Relaxed point defects in Sr10As2Se7 (C2/m)

Each is one defect in a periodic cell, named by the atoms that it adds and removes. Nearby atoms may have rearranged, and its site needn't be the most stable one. Unless it was free, the lattice is the bulk crystal's, which may come from another functional.

One Se vacancy (As12Se41Sr60), relaxed in r2SCAN:
113
Lattice="-7.3833 6.6532 0.0515 -7.3833 -6.6532 0.0515 -4.3922 0 37.0745" pbc="T T T"
Sr -7.385 -2.216 0.058
Sr -7.385 2.216 0.058
As -5.444 -4.436 1.115
As -5.454 0 1.103
As -5.444 4.436 1.115
Sr -3.372 -2.212 1.688
Sr -10.737 0 1.74
Sr -3.372 2.212 1.688
Sr -7.141 -4.431 3.616
Sr -7.095 0 3.65
Sr -7.141 4.431 3.616
As -9.213 -2.212 4.028
As -1.845 0 3.985
As -9.213 2.212 4.028
Sr -3.539 -2.227 5.43
Sr -3.539 2.227 5.43
Sr -10.913 0 5.488
Se -13.015 -2.213 6.348
Se -13.015 2.213 6.348
Sr -7.684 -2.22 7.139
Sr -7.684 2.22 7.139
Sr -15.075 0 7.2
Se -9.646 -4.432 8.23
Se -9.632 0 8.229
Se -9.646 4.432 8.23
Sr -4.299 0 9.108
Sr -11.681 -2.215 9.174
Sr -11.681 2.215 9.174
Se -6.298 -2.214 10.028
Se -6.298 2.214 10.028
Se -13.685 0 10.093
Sr -8.285 -4.434 11.023
Sr -8.283 0 11.023
Sr -8.285 4.434 11.023
Se -2.924 0 11.916
Se -10.301 -2.217 11.982
Se -10.301 2.217 11.982
Sr -4.927 -2.218 12.878
Sr -12.31 0 12.932
Sr -4.927 2.218 12.878
Se -6.929 -4.435 13.844
Se -6.928 0 13.844
Se -6.929 4.435 13.844
Sr -8.938 -2.217 14.804
Sr -8.938 2.217 14.804
Sr -16.323 0 14.852
Se -10.944 -4.436 15.758
Se -10.944 0 15.76
Se -10.944 4.436 15.758
Sr -12.949 -2.218 16.72
Sr -5.565 0 16.669
Sr -12.949 2.218 16.72
Se -7.573 -2.218 17.627
Se -7.573 2.218 17.627
Se -14.957 0 17.676
Sr -9.579 -4.436 18.586
Sr -9.579 0 18.588
Sr -9.579 4.436 18.586
Se -11.585 -2.218 19.544
Se -4.202 0 19.493
Se -11.585 2.218 19.544
Sr -6.209 -2.218 20.454
Sr -13.593 0 20.504
Sr -6.209 2.218 20.454
Se -8.214 -4.436 21.412
Se -8.214 0 21.413
Se -8.214 4.436 21.412
Sr -2.837 0 22.319
Sr -10.22 -2.218 22.37
Sr -10.22 2.218 22.37
Se -12.229 -4.436 23.328
Se -12.23 0 23.327
Se -12.229 4.436 23.328
Sr -6.849 0 24.244
Sr -14.232 -2.218 24.295
Sr -14.232 2.218 24.295
Se -8.857 -2.218 25.192
Se -16.24 0 25.244
Se -8.857 2.218 25.192
Sr -10.874 -4.436 26.152
Sr -10.874 0 26.151
Sr -10.874 4.436 26.152
Se -12.859 -2.218 27.137
Se -5.476 0 27.086
Se -12.859 2.218 27.137
Sr -7.479 -2.218 28.004
Sr -7.479 2.218 28.004
Sr -14.862 0 28.056
Se -9.517 -4.436 28.946
Se -9.517 0 28.944
Se -9.517 4.436 28.946
Sr -11.477 -2.218 30.029
Sr -4.095 0 29.977
Sr -11.477 2.218 30.029
Se -6.146 -2.218 30.839
Se -6.146 2.218 30.839
Se -13.528 0 30.891
Sr -15.631 -2.217 31.746
Sr -8.248 0 31.692
Sr -15.631 2.217 31.746
As -9.938 -2.218 33.167
As -17.324 0 33.226
As -9.938 2.218 33.167
Sr -12.017 -4.434 33.57
Sr -12.013 0 33.571
Sr -12.017 4.434 33.57
Sr -8.409 0 35.443
Sr -15.793 -2.219 35.499
Sr -15.793 2.219 35.499
As -13.711 -4.436 36.074
As -13.714 0 36.067
As -13.711 4.436 36.074
Sr -19.148 0 37.171
